Relaxed structures from a DFT study of Ga on Ta's site in Ta2O5 (C2/c)

They can include metastable forms and reference structures, such as a clean host or a free molecule. Learned potentials proposed many of the starting structures, and made any amorphous part.

A periodic cell (GaO50Ta19, charge -1, net moment 1 μB), relaxed in HSE06:
70
Lattice="6.4114 -7.3006 0.0282 -7.7548 -2.4335 5.341 -5.068 -7.3006 -5.3974" pbc="T T T"
Ta -0.654 -13.451 -4.119
Ta -3.617 -10.965 -3.982
O -5.37 -6.771 -4.042
Ga -3.568 -6.159 -3.811
O -1.768 -14.948 -3.363
O -1.797 -10.067 -3.377
O 2.147 -11.91 -2.808
O -4.291 -9.478 -2.816
O -0.786 -12.422 -2.573
O -7.189 -10.009 -2.581
O -0.775 -7.563 -2.56
O -3.293 -11.814 -2.034
O 3.135 -9.39 -1.995
O -3.274 -6.969 -1.993
Ta -1.411 -10.948 -1.455
Ta -7.833 -8.523 -1.485
O -6.077 -7.814 -1.364
Ta -1.446 -6.072 -1.45
Ta -4.253 -13.332 -1.303
O -6.061 -12.763 -1.316
Ta 2.133 -10.974 -1.295
O 0.347 -10.255 -1.341
Ta -4.278 -8.494 -1.281
O 0.34 -5.387 -1.334
Ta 2.113 -6.06 -1.213
O -2.548 -14.313 -0.67
O -8.857 -11.833 -0.722
O -2.456 -9.397 -0.69
O -2.448 -4.52 -0.678
O 3.971 -6.956 -0.643
O -4.892 -14.955 -0.176
O -4.956 -9.986 -0.132
O 1.47 -7.567 -0.116
O -4.951 -5.121 -0.13
O 1.439 -2.684 -0.125
O -7.866 -14.343 0.093
O -1.482 -11.938 0.083
O -7.847 -9.461 0.084
O -1.464 -7.032 0.115
O -1.457 -2.166 0.117
O -10.339 -10.089 0.612
O -3.968 -12.506 0.668
O -3.963 -7.628 0.681
O 2.43 -5.186 0.677
O -3.943 -2.764 0.686
Ta -8.58 -10.933 1.208
Ta -2.128 -8.528 1.24
Ta -8.57 -6.118 1.241
Ta -2.128 -3.669 1.239
O -6.766 -11.62 1.303
O -0.334 -9.194 1.339
O -6.763 -6.759 1.308
O -0.342 -4.333 1.348
Ta -4.997 -10.958 1.414
Ta 1.454 -8.537 1.441
Ta -4.991 -6.074 1.429
O -3.126 -10.067 1.998
O -9.51 -7.64 1.996
O -3.114 -5.202 1.999
O -5.615 -9.473 2.568
O 0.798 -7.016 2.551
O -5.608 -4.606 2.583
O -2.129 -7.56 2.797
O -8.535 -5.122 2.774
O -4.626 -2.086 3.336
O -4.618 -6.962 3.358
Ta -2.804 -10.938 3.926
Ta -2.809 -6.079 3.941
O -1.022 -10.246 4.006
Ta -5.66 -3.585 4.141

A periodic cell (GaO50Ta19, charge -2), relaxed in HSE06:
70
Lattice="6.4114 -7.3006 0.0282 -7.7548 -2.4335 5.341 -5.068 -7.3006 -5.3974" pbc="T T T"
Ta -0.648 -13.449 -4.133
O -5.374 -6.786 -4.044
Ta -3.63 -11.017 -3.93
Ga -3.578 -6.097 -3.905
O -1.763 -14.952 -3.38
O -1.797 -10.068 -3.382
O 2.141 -11.902 -2.808
O -4.298 -9.482 -2.82
O -0.769 -12.44 -2.58
O -7.182 -9.998 -2.602
O -0.776 -7.559 -2.567
O -3.28 -11.832 -2.037
O 3.127 -9.385 -2.003
O -3.276 -6.958 -2.027
Ta -1.473 -10.996 -1.465
Ta -7.845 -8.503 -1.473
Ta -1.471 -6.059 -1.468
O -6.091 -12.677 -1.374
O 0.313 -10.278 -1.366
O -6.071 -7.822 -1.367
Ta 2.095 -10.959 -1.3
Ta -4.274 -8.476 -1.303
O 0.331 -5.398 -1.347
Ta -4.361 -13.507 -1.179
Ta 2.11 -6.058 -1.22
O -2.419 -14.258 -0.687
O -8.857 -11.834 -0.725
O -2.46 -9.391 -0.696
O 3.969 -6.958 -0.659
O -2.458 -4.519 -0.694
O -4.945 -14.894 -0.17
O -4.95 -9.969 -0.134
O 1.467 -7.574 -0.124
O -4.958 -5.118 -0.132
O 1.455 -2.695 -0.084
O -7.869 -14.339 0.081
O -1.461 -11.901 0.124
O -7.845 -9.465 0.08
O -1.47 -7.028 0.095
O -1.46 -2.164 0.105
O -10.333 -10.09 0.61
O -3.958 -12.498 0.668
O -3.961 -7.619 0.669
O 2.431 -5.205 0.666
O -3.951 -2.764 0.675
Ta -8.585 -10.941 1.212
Ta -2.123 -8.526 1.223
Ta -8.546 -6.116 1.221
Ta -2.141 -3.654 1.234
O -6.763 -11.617 1.291
O -0.338 -9.19 1.335
O -6.75 -6.765 1.321
O -0.357 -4.339 1.322
Ta -4.998 -10.951 1.399
Ta -4.981 -6.068 1.429
Ta 1.452 -8.515 1.454
O -3.125 -10.061 1.991
O -9.502 -7.627 1.976
O -3.126 -5.199 1.993
O -5.617 -9.472 2.559
O 0.799 -7.037 2.555
O -5.613 -4.612 2.589
O -2.13 -7.549 2.779
O -8.535 -5.121 2.769
O -4.627 -6.969 3.347
O -4.617 -2.099 3.346
Ta -2.802 -10.944 3.912
Ta -2.786 -6.063 3.933
O -1.022 -10.255 4.008
Ta -5.663 -3.613 4.164

A periodic cell (GaO50Ta19), relaxed in DD-RSH-CAM:
70
Lattice="6.4114 -7.3006 0.0282 -7.7548 -2.4335 5.341 -5.068 -7.3006 -5.3974" pbc="T T T"
Ta -0.712 -13.438 -4.155
O -5.436 -6.773 -4.029
Ga -3.659 -6.326 -4.015
Ta -3.613 -10.992 -3.934
O -1.797 -14.946 -3.359
O -1.767 -10.041 -3.365
O -3.567 -4.593 -2.918
O -4.285 -9.499 -2.812
O -0.839 -7.426 -2.689
O -0.776 -12.447 -2.594
O -7.211 -9.982 -2.609
O -3.205 -11.816 -2.036
O 3.132 -9.384 -1.991
O -3.297 -7 -2.036
Ta -1.478 -10.961 -1.561
O 0.44 -10.423 -1.493
Ta -7.847 -8.482 -1.495
O -6.116 -12.721 -1.357
O -6.079 -7.848 -1.374
Ta -1.521 -6.124 -1.401
O 0.28 -5.441 -1.362
Ta -4.288 -8.508 -1.289
Ta 2.06 -6.053 -1.211
Ta -4.398 -13.518 -1.112
Ta 2.196 -10.897 -1.116
O -8.866 -11.839 -0.725
O -2.435 -9.399 -0.702
O 3.946 -6.976 -0.651
O -2.436 -14.261 -0.612
O -2.43 -4.551 -0.597
O -4.913 -5.169 -0.18
O -4.955 -14.918 -0.147
O -4.939 -9.968 -0.109
O 1.457 -7.56 -0.096
O 1.475 -2.71 -0.089
O -7.861 -9.469 0.042
O -7.905 -14.349 0.072
O -1.405 -11.793 0.139
O -1.469 -7.066 0.122
O -1.482 -2.196 0.117
O -3.949 -12.457 0.624
O -10.346 -10.119 0.565
O -3.974 -2.782 0.589
O -3.956 -7.639 0.662
O 2.422 -5.2 0.658
Ta -8.555 -10.914 1.148
Ta -8.484 -5.893 1.122
Ta -2.148 -8.572 1.247
O -6.765 -11.598 1.306
O -0.349 -9.184 1.346
O -6.777 -6.727 1.298
Ta -2.075 -3.689 1.274
Ta -5.011 -10.919 1.434
Ta -4.978 -6.1 1.41
O -0.325 -4.352 1.374
Ta 1.399 -8.448 1.508
O -3.135 -10.071 2.017
O -3.139 -5.198 1.999
O -9.929 -7.384 2.179
O -5.608 -4.628 2.542
O -5.629 -9.472 2.573
O 0.787 -7.024 2.589
O -2.158 -7.564 2.773
O -8.55 -5.09 2.757
O -4.656 -6.98 3.324
O -4.632 -2.112 3.317
Ta -2.811 -6.093 3.916
Ta -2.801 -10.941 3.953
O -1.015 -10.297 4.032
Ta -5.652 -3.651 4.108

A periodic cell (GaO50Ta19, charge -1, net moment 1 μB), relaxed in DD-RSH-CAM:
70
Lattice="6.4114 -7.3006 0.0282 -7.7548 -2.4335 5.341 -5.068 -7.3006 -5.3974" pbc="T T T"
Ta -0.656 -13.445 -4.127
Ta -3.616 -10.957 -3.978
O -5.377 -6.746 -4.037
Ga -3.571 -6.162 -3.797
O -1.769 -14.939 -3.356
O -1.798 -10.059 -3.372
O 2.16 -11.923 -2.783
O -4.277 -9.487 -2.797
O -0.802 -12.412 -2.592
O -7.205 -9.997 -2.599
O -0.79 -7.555 -2.578
O -3.293 -11.82 -2.044
O 3.136 -9.399 -2.002
O -3.273 -6.98 -1.999
Ta -1.411 -10.95 -1.462
Ta -7.838 -8.524 -1.49
Ta -1.449 -6.076 -1.46
O -6.076 -7.846 -1.363
Ta -4.243 -13.331 -1.299
O -6.054 -12.803 -1.312
Ta 2.136 -10.979 -1.288
O 0.347 -10.288 -1.34
Ta -4.277 -8.5 -1.274
O 0.34 -5.422 -1.335
Ta 2.116 -6.064 -1.206
O -2.546 -14.314 -0.667
O -8.855 -11.843 -0.716
O -2.457 -9.404 -0.683
O -2.448 -4.53 -0.671
O 3.971 -6.965 -0.636
O -4.893 -14.953 -0.151
O -4.94 -9.978 -0.113
O 1.485 -7.557 -0.097
O -4.936 -5.112 -0.111
O 1.452 -2.674 -0.11
O -7.884 -14.353 0.075
O -1.499 -11.945 0.062
O -7.862 -9.47 0.064
O -1.478 -7.04 0.094
O -1.472 -2.174 0.096
O -10.334 -10.085 0.604
O -3.97 -12.501 0.66
O -3.962 -7.619 0.674
O 2.424 -5.175 0.669
O -3.941 -2.755 0.683
Ta -8.58 -10.93 1.2
Ta -2.128 -8.521 1.233
Ta -8.574 -6.116 1.233
Ta -2.13 -3.661 1.233
O -6.764 -11.588 1.303
O -0.333 -9.161 1.34
O -6.763 -6.726 1.308
O -0.342 -4.299 1.348
Ta -4.994 -10.953 1.421
Ta 1.457 -8.533 1.448
Ta -4.988 -6.069 1.436
O -3.125 -10.057 2.004
O -9.51 -7.632 2
O -3.112 -5.193 2.007
O -5.6 -9.482 2.587
O 0.813 -7.024 2.572
O -5.592 -4.614 2.599
O -2.143 -7.551 2.778
O -8.553 -5.114 2.752
O -4.628 -2.091 3.332
O -4.615 -6.969 3.353
Ta -2.805 -10.942 3.917
Ta -2.807 -6.084 3.934
O -1.021 -10.28 4.005
Ta -5.657 -3.59 4.146

A periodic cell (GaO50Ta19, charge -2), relaxed in DD-RSH-CAM:
70
Lattice="6.4114 -7.3006 0.0282 -7.7548 -2.4335 5.341 -5.068 -7.3006 -5.3974" pbc="T T T"
Ta -0.652 -13.443 -4.14
O -5.378 -6.755 -4.044
Ta -3.625 -11.009 -3.925
Ga -3.576 -6.092 -3.897
O -1.761 -14.945 -3.372
O -1.795 -10.059 -3.376
O 2.156 -11.91 -2.786
O -4.284 -9.49 -2.801
O -0.785 -12.43 -2.598
O -7.196 -9.99 -2.62
O -0.79 -7.552 -2.586
O -3.278 -11.837 -2.047
O 3.125 -9.393 -2.01
O -3.278 -6.968 -2.034
Ta -1.476 -11 -1.472
Ta -7.85 -8.509 -1.48
Ta -1.479 -6.065 -1.479
O -6.095 -12.712 -1.373
O 0.315 -10.311 -1.365
O -6.071 -7.855 -1.368
Ta 2.102 -10.967 -1.292
Ta -4.268 -8.48 -1.296
O 0.329 -5.433 -1.347
Ta -4.356 -13.512 -1.169
Ta 2.114 -6.064 -1.212
O -2.416 -14.268 -0.679
O -8.856 -11.843 -0.718
O -2.459 -9.399 -0.689
O 3.97 -6.967 -0.652
O -2.455 -4.529 -0.687
O -4.93 -14.885 -0.152
O -4.934 -9.959 -0.115
O 1.482 -7.565 -0.104
O -4.943 -5.11 -0.112
O 1.468 -2.686 -0.068
O -7.886 -14.348 0.061
O -1.476 -11.911 0.105
O -7.859 -9.475 0.062
O -1.485 -7.037 0.076
O -1.475 -2.173 0.086
O -10.33 -10.085 0.602
O -3.959 -12.489 0.662
O -3.962 -7.609 0.663
O 2.425 -5.194 0.659
O -3.951 -2.755 0.671
Ta -8.589 -10.937 1.204
Ta -2.129 -8.519 1.215
Ta -8.552 -6.112 1.215
Ta -2.147 -3.649 1.226
O -6.76 -11.584 1.292
O -0.339 -9.156 1.335
O -6.75 -6.731 1.322
O -0.356 -4.305 1.323
Ta -4.991 -10.944 1.406
Ta -4.975 -6.063 1.437
Ta 1.457 -8.51 1.462
O -3.121 -10.05 1.997
O -9.498 -7.618 1.982
O -3.125 -5.189 2
O -5.602 -9.481 2.578
O 0.814 -7.048 2.576
O -5.599 -4.62 2.606
O -8.551 -5.112 2.75
O -2.145 -7.54 2.761
O -4.631 -6.978 3.34
O -4.618 -2.107 3.341
Ta -2.808 -10.948 3.904
Ta -2.795 -6.069 3.925
O -1.022 -10.29 4.008
Ta -5.658 -3.619 4.17
